Relaxed crystal structures

Mn2O(PO4) (P21/c), relaxed in r2SCAN+U:
{"group": "P2_1/c", "cell": {"a": 6.417, "b": 7.218, "c": 10.172, "beta": 128.42}, "sites": [["Mn", "2a", 0, 0, 0], ["Mn", "2b", 0.5, 0, 0], ["Mn", "4e", 0.0473, 0.1343, 0.295], ["P", "4e", 0.3914, 0.6294, 0.1454], ["O", "4e", 0.0814, 0.1005, 0.8589], ["O", "4e", 0.2703, 0.689, 0.5401], ["O", "4e", 0.2919, 0.0358, 0.5313], ["O", "4e", 0.3021, 0.1476, 0.2398], ["O", "4e", 0.3151, 0.62, 0.2624]]}

MnPO4 (Pnma), relaxed in r2SCAN:
{"group": "Pnma", "cell": {"a": 9.676, "b": 5.926, "c": 4.803}, "sites": [["Mn", "4c", 0.2865, 0.25, 0.9178], ["P", "4c", 0.0981, 0.25, 0.4005], ["O", "4c", 0.1231, 0.25, 0.715], ["O", "4c", 0.442, 0.25, 0.1484], ["O", "8d", 0.1679, 0.0469, 0.254]]}
